Relaxed structures: amorphous Al51Si39Zr10 oxide

A learned potential made each cell by melting and quenching, and DFT then relaxed it at 0 K.

A cell of the glass, with its volume free (Al18O63Si14Zr4), relaxed in r2SCAN+rVV10:
99
Lattice="10.591 0 0 0 10.591 0 0 0 10.591" pbc="T T T"
O 1.615 4.479 0.004
O 9.347 3.764 0.108
Zr 9.497 8.127 0.06
O 7.345 1.64 0.165
O 2.936 10.398 0.24
O 5.386 5.446 0.315
Si 1.338 0.002 0.358
Al 0.665 2.993 0.609
Al 1.741 6.243 0.57
Al 5.919 3.787 0.72
O 8.484 6.405 0.751
Al 4.497 9.709 0.871
O 0.562 7.452 1.167
Al 3.829 2.011 1.303
Si 8.755 4.932 1.273
O 2.137 2.236 1.448
O 4.689 8.142 1.511
Al 4.709 6.467 1.553
O 7.415 4.135 1.733
O 4.769 0.607 1.846
O 2.946 6.085 1.886
O 0.746 10.503 1.899
O 8.983 8.96 1.957
O 10.422 2.588 2.206
O 5.196 2.988 2.18
O 10.058 4.998 2.291
Al 6.069 1.302 2.776
Al 1.188 1.468 2.928
O 2.504 8.804 2.892
O 7.157 0.002 3.047
O 5.351 5.723 3.032
Zr 0.266 8.71 3.065
Si 7.901 9.186 3.166
Si 10.565 3.809 3.319
Al 2.601 7.085 3.277
O 7.014 7.894 3.416
O 2.692 0.803 3.568
O 1.573 3.343 3.676
Al 5.519 4.036 3.715
O 0.926 6.862 3.902
O 6.31 2.425 4.151
Al 6.239 6.637 4.247
Si 2.602 9.921 4.169
O 0.11 1.16 4.324
O 9.064 9.124 4.362
O 4.043 3.884 4.595
O 9.885 4.076 4.714
O 1.144 9.449 4.768
O 6.794 5.033 4.901
O 3.282 7.003 4.861
Si 2.594 3.427 5.01
O 3.791 9.649 5.189
O 8.385 1.604 5.289
Si 6.883 1.929 5.599
Si 9.913 1.291 5.672
O 5.648 7.276 5.746
O 1.753 4.579 5.793
O 2.612 2.11 5.944
O 5.986 0.667 5.967
Zr 1.502 6.638 5.95
Al 4.157 8.176 5.976
Al 9.211 8.912 6.089
Al 10.502 4.124 6.398
Si 7.241 4.677 6.443
O 10.428 7.71 6.387
O 10.468 2.389 6.738
O 6.76 3.153 6.664
O 9.63 10.52 6.665
O 8.788 4.981 6.799
O 8.041 7.891 6.981
O 3.094 7.378 7.291
O 5.299 9.109 7.289
Si 5.407 0.137 7.389
O 0.408 5.549 7.396
Al 6.342 7.584 7.357
Si 2.581 1.534 7.474
Al 9.499 6.567 7.456
O 6.54 5.638 7.564
O 1.452 0.423 7.77
O 4.029 0.844 7.768
O 6.576 0.604 8.412
O 2.343 2.78 8.459
Zr 10.24 0.523 8.64
O 3.958 5.103 8.687
Si 3.649 6.767 8.701
O 8.943 2.094 8.78
O 5.261 7.154 8.851
O 9.505 7.12 9.062
Al 5.781 5.354 9.156
Al 3.038 3.834 9.578
O 6.88 3.894 9.664
O 8.545 10.001 9.704
Si 7.103 0.177 9.889
Si 8.155 2.855 9.919
O 2.656 7.024 9.897
O 0.448 9.594 9.99
O 0.605 1.421 10.311
O 4.332 3.022 10.502
O 5.977 9.871 10.532

A cell of the glass, with its volume free (Al18O61Si14Zr3), relaxed in r2SCAN+rVV10:
96
Lattice="10.5711 0 0 0 10.5711 0 0 0 10.5711" pbc="T T T"
O 5.387 4.544 0.096
Al 9.617 6.237 0.122
O 9.149 2.653 0.164
O 1.506 8.174 0.199
O 6.42 9.729 0.457
Si 3.088 8.542 0.604
O 3.107 10.188 0.646
O 0.147 0.197 0.901
O 1.429 2.487 0.871
Al 0.015 9.054 1.025
O 9.176 7.773 1.112
Al 6.743 4.933 1.25
O 0.241 5.548 1.155
O 3.951 1.962 1.411
Zr 3.955 3.871 1.439
Si 8.639 2.375 1.664
Si 0.682 1.404 1.767
Si 3.561 0.514 1.908
O 7.54 1.238 1.946
O 6.903 6.565 1.857
Al 6.455 10.444 1.979
O 3.275 8.086 2.105
O 7.989 3.839 2.158
Si 8.014 7.577 2.324
O 2.544 4.849 2.37
O 5.614 4.188 2.536
Si 1.051 5.375 2.536
O 9.997 2.013 2.588
O 4.828 10.57 2.726
O 1.982 0.749 2.799
O 7.289 9.02 2.928
O 0.296 9.163 2.945
O 1.338 6.791 3.388
O 8.93 7.056 3.527
O 0.149 4.556 3.554
Al 6.995 3.887 3.722
Al 3.022 7.525 3.721
Al 10.471 7.676 3.906
O 4.602 6.907 4.01
Al 1.272 10.211 4.073
O 6.723 2.304 4.491
Si 7.163 9.216 4.637
O 6.592 5.192 4.773
O 2.463 9.097 4.783
O 8.718 3.688 4.884
Si 10.327 4.079 5.037
Si 5.808 6.539 4.989
O 8.6 9.882 4.971
O 6.038 10.237 5.013
O 6.86 7.766 5.233
Al 5.534 1.264 5.312
O 0.629 2.79 5.423
O 10.552 8.225 5.522
O 0.431 0.211 5.613
O 3.926 1.658 5.645
O 2.55 6.951 5.811
Al 7.917 2.473 5.86
O 3.241 4.438 5.858
Si 9.849 9.59 5.966
O 10.56 5.239 6.153
Si 2.528 8.506 6.395
Si 3.488 5.83 6.546
O 5.034 6.428 6.455
Al 3.344 2.906 6.638
Al 0.381 1.79 6.834
O 6.484 1.89 6.834
O 3.954 8.895 6.997
O 9.138 2.162 7.063
O 9.393 9.689 7.442
O 1.979 2.44 7.65
O 1.504 8.638 7.638
O 8.273 5.617 7.705
Al 9.986 5.394 7.759
O 4.656 3.43 7.972
O 3.326 5.928 8.156
Si 5.929 2.436 8.268
Zr 5.088 7.866 8.285
O 6.456 9.152 8.38
O 0.101 1.313 8.73
O 7.215 3.445 8.762
O 10.236 3.914 8.752
O 5.895 5.883 8.761
Si 7.329 5.153 8.876
Al 9.612 10.458 8.947
Al 8.972 2.416 8.965
O 10.464 6.528 9.093
Al 0.764 8.076 9.088
O 8.151 0.778 9.243
Al 4.363 4.841 9.164
O 5.538 1.28 9.256
Zr 1.319 3.026 9.527
Al 6.624 10.478 9.519
O 10.094 9.074 9.812
O 2.963 4.104 10.033
O 4.02 7.972 9.998
O 8.034 5.397 10.363

A cell of the glass, with its volume free (Al18O63Si14Zr4), relaxed in r2SCAN+rVV10:
99
Lattice="10.6207 0 0 0 10.6207 0 0 0 10.6207" pbc="T T T"
Al 6.319 2.021 0.117
O 6.122 9.919 0.288
O 1.539 0.642 0.444
O 1.563 5.838 0.387
O 4.403 5.976 0.434
Al 8.827 7.14 0.501
O 9.324 3.605 0.708
O 8.107 8.757 0.656
O 7.851 1.382 0.968
O 3.907 0.018 1.305
O 5.396 2.005 1.599
Si 2.362 0.107 1.714
Si 8.657 2.557 1.693
O 7.388 6.705 1.702
Al 6.613 8.506 1.662
Si 4.144 5.652 1.995
O 9.904 6.695 1.969
O 2.139 9.132 2.043
O 3.195 4.348 2.07
O 4.909 8.378 2.232
O 0.85 3.647 2.378
Zr 1.06 5.521 2.381
O 7.406 3.394 2.58
O 2.996 6.737 2.59
Al 7.045 5.228 2.66
O 9.615 1.968 2.826
Si 3.393 8.331 2.765
O 2.298 1.127 2.939
Si 6.121 2.215 2.987
O 5.389 5.507 2.958
Al 8.685 7.33 3.248
O 7.48 8.746 3.267
Zr 2.564 3.016 3.452
O 6.815 0.974 3.732
O 5.101 3.057 3.91
O 8.093 5.757 3.962
O 3.123 8.69 4.316
Si 9.954 2.158 4.367
O 1.646 4.967 4.355
Al 6.939 9.984 4.4
O 9.805 7.843 4.486
O 0.908 2.396 4.809
O 9.603 0.733 4.998
O 9.467 3.592 5.046
O 5.4 9.633 5.14
O 3.279 2.668 5.487
Al 0.51 4.291 5.491
Al 8.332 5.11 5.605
Si 2.301 9.098 5.615
Zr 5.038 3.776 5.824
O 1.878 10.619 5.766
Si 10.385 7.38 5.884
O 7.949 9.673 5.93
O 10.147 5.734 6.019
O 1.296 7.893 6.014
O 6.976 4.06 6.099
Al 2.003 1.715 6.193
O 4.644 5.641 6.176
Si 8.895 0.355 6.4
O 7.598 6.588 6.502
Si 5.006 9.384 6.643
O 7.889 1.545 6.674
O 3.426 8.832 6.884
O 1.178 3.485 6.95
Al 5.926 6.377 7.069
Al 7.814 8.286 7.137
O 9.661 8.015 7.195
O 5.902 8.19 7.29
O 5.008 0.139 7.464
O 10.019 0.094 7.517
O 5.28 2.64 7.684
O 2.687 1.454 7.924
Al 7.131 2.357 7.935
Si 4.307 1.398 8.194
Si 1.231 3.861 8.52
O 8.046 3.784 8.596
Al 2.692 8.605 8.565
O 6.001 5.698 8.662
Al 9.879 9.07 8.695
O 8.037 9.157 8.656
O 1.149 9.378 8.724
O 0.164 5.121 8.851
O 2.392 6.918 8.928
O 2.684 4.163 9.103
O 0.212 2.768 9.228
O 7.107 1.231 9.296
Zr 0.641 0.698 9.355
Si 7.03 4.844 9.51
Al 0.772 6.612 9.649
O 3.863 9.288 9.594
Al 9.484 4.099 9.684
O 4.602 1.22 9.803
O 10.09 7.671 9.894
Al 3.086 5.607 10.019
O 9.663 10.499 10.01
O 8.354 5.664 10.075
Al 7.833 10.242 10.152
O 6.348 3.78 10.486
Si 4.602 10.32 10.547

A cell of the glass, with its volume free (Al18O61Si14Zr3), relaxed in r2SCAN+rVV10:
96
Lattice="10.4659 0 0 0 10.4659 0 0 0 10.4659" pbc="T T T"
Si 9.317 6.592 0.022
O 7.966 5.826 0.234
O 7.579 0.293 0.324
O 5.147 5.034 0.314
O 0.156 5.928 0.561
Al 6.799 4.73 0.747
O 9.202 8.18 0.708
O 7.101 2.979 0.777
O 3.919 1.132 0.885
Al 2.918 3.067 0.93
O 2.753 4.843 1.061
Al 1.772 6.272 1.067
O 1.454 2.108 1.38
O 3.567 8.973 1.515
Si 4.957 8.053 1.563
Zr 2.308 0.096 1.935
O 6.283 8.958 1.916
Si 7.223 10.254 1.927
O 4.218 3.229 2.084
Al 4.458 5.032 2.145
O 0.77 9.22 2.054
Si 9.739 8.718 2.296
O 4.711 6.758 2.402
O 8.73 10.011 2.413
O 6.53 1.074 2.516
O 9.352 2.559 2.506
O 6.462 4.757 2.472
Al 4.838 1.675 2.559
Si 0.463 2.493 2.691
O 1.678 6.454 2.812
Zr 7.43 3.153 3.169
O 1.126 3.822 3.292
O 3.705 0.58 3.389
O 0.931 1.105 3.528
O 9.3 7.74 3.472
Si 1.898 5.191 3.766
O 3.523 4.84 3.883
O 5.623 2.675 3.957
O 8.231 4.077 4.698
Al 4.38 3.577 4.829
Al 8.942 8.594 4.988
O 7.405 9.455 4.979
Si 0.616 0.57 5.092
O 10.321 9.646 5.081
Al 3.807 0.523 5.206
O 1.286 5.435 5.246
O 3.365 2.304 5.396
O 3.999 9.231 5.362
O 10.201 1.742 5.779
O 2.043 0.448 5.868
O 4.826 6.656 6.007
O 5.699 0.936 6.06
O 5.287 3.957 6.241
Si 8.277 4.228 6.287
Si 6.748 10.166 6.263
Si 4.498 8.161 6.416
O 9.03 7.715 6.566
Si 0.925 4.798 6.679
O 9.815 4.415 6.847
O 7.482 5.53 6.834
Al 2.432 1.986 6.977
O 7.702 2.832 6.954
O 5.878 8.966 7.055
O 7.982 0.166 7.236
O 1.792 3.602 7.201
Al 5.588 5.478 7.16
Al 5.737 2.495 7.318
Zr 9.324 1.541 7.599
O 1.181 6.206 7.602
Al 10.455 7.552 7.594
O 3.98 1.664 7.811
Al 7.794 7.069 7.854
O 3.657 8.044 7.87
O 1.018 8.855 8.003
O 1.09 1.175 8.111
O 6.11 6.766 8.313
O 3.735 5.362 8.431
O 5.824 4.022 8.527
Al 2.678 6.714 8.479
O 9.371 6.899 8.869
Al 5.691 8.436 8.899
Si 0.973 10.211 8.886
O 7.481 8.593 9.013
O 6.151 1.621 9.104
O 9.864 10.322 9.308
O 8.771 2.287 9.385
Si 4.529 4.378 9.424
O 4.635 9.895 9.381
Al 4.398 1.194 9.509
O 3.689 3.036 9.812
Al 8.559 9.457 9.978
Si 7.412 1.892 10.094
O 2.35 7.3 10.125
Al 3.387 8.827 10.132
O 2.034 10.077 10.115
O 4.982 7.767 10.425

A cell of the glass, with its volume free (Al18O61Si14Zr3), relaxed in r2SCAN+rVV10:
96
Lattice="10.4682 0 0 0 10.4682 0 0 0 10.4682" pbc="T T T"
O 3.956 10.061 0.042
O 1.536 2.079 0.113
Si 3.772 6.426 0.289
Si 6.666 6.505 0.378
O 5.534 2.374 0.584
Al 10.431 5.196 0.722
Al 8.768 2.227 0.991
O 3.036 7.647 1.097
O 9.582 3.744 1.185
O 6.754 5.104 1.228
Si 1.106 1.258 1.336
Al 3.045 9.358 1.264
O 1.444 10.079 1.407
O 9.935 0.966 1.533
O 1.481 5.148 1.501
Al 6.984 9.502 1.499
O 9.189 6.122 1.646
O 6.789 7.668 1.592
O 4.316 5.834 1.81
O 8.604 9.157 2.114
Al 5.933 2.105 2.241
O 7.606 2.7 2.205
Al 8.318 4.513 2.277
Al 10.263 9.727 2.29
O 6.222 0.193 2.598
O 0.311 8.062 2.644
Al 8.456 7.381 2.659
O 1.605 1.678 2.82
Al 5.772 5.329 2.792
Al 3.863 7.282 2.867
O 3.942 9.098 2.866
Al 1.8 5.013 3.178
O 5.459 3.678 3.31
O 4.399 1.593 3.393
O 7.409 5.891 3.448
O 2.44 6.726 3.625
Al 4.839 10.379 3.732
O 2.865 3.877 3.859
Si 0.911 7.235 3.867
O 9.015 4.227 3.965
O 4.961 6.365 4.135
O 0 10.407 4.051
Si 4.174 3.042 4.18
O 0.388 5.733 4.151
Si 1.206 1.111 4.297
O 8.843 7.697 4.478
O 8.532 2.032 4.834
O 0.592 2.445 5.004
Si 9.641 3.186 5.03
O 2.438 0.494 5.097
O 0.853 8.192 5.15
Al 9.682 9.165 5.214
Zr 8.419 5.816 5.364
O 5.084 9.911 5.401
O 8.075 10.043 5.548
Si 5.37 6.051 5.733
O 4.429 2.923 5.758
O 6.454 4.763 5.878
Si 8.018 1.145 6.048
O 6.483 7.219 6.049
O 9.627 4.204 6.337
O 6.567 1.592 6.487
O 4.13 5.938 6.71
Zr 6.457 9.103 6.703
Al 5.849 3.204 6.758
Zr 3.394 0.097 6.921
Al 1.191 7.985 6.875
O 10.214 9.117 6.97
O 9.077 1.392 7.22
O 1.21 6.304 7.306
O 8.87 6.475 7.271
O 2.583 8.86 7.277
O 2 4.041 7.739
Al 0.314 4.556 7.757
Al 2.817 5.582 7.827
O 2.332 1.231 7.958
O 7.889 9.347 8.087
O 5.097 9.36 8.139
Si 9.457 9.374 8.416
O 5.914 3.571 8.45
O 0.122 2.895 8.62
Si 9.533 1.681 8.747
O 5.06 1.203 8.793
Al 2.067 2.655 8.949
Si 9.109 6.631 8.86
O 10.104 0.18 9.16
O 9.858 8.031 9.254
O 10.119 5.419 9.363
Si 5.056 2.7 9.547
O 2.915 6 9.513
O 3.587 3.286 9.571
Si 5.227 10.242 9.553
O 7.73 6.576 9.666
O 8.376 1.985 9.803
O 5.246 6.792 10.143
O 6.572 9.936 10.37
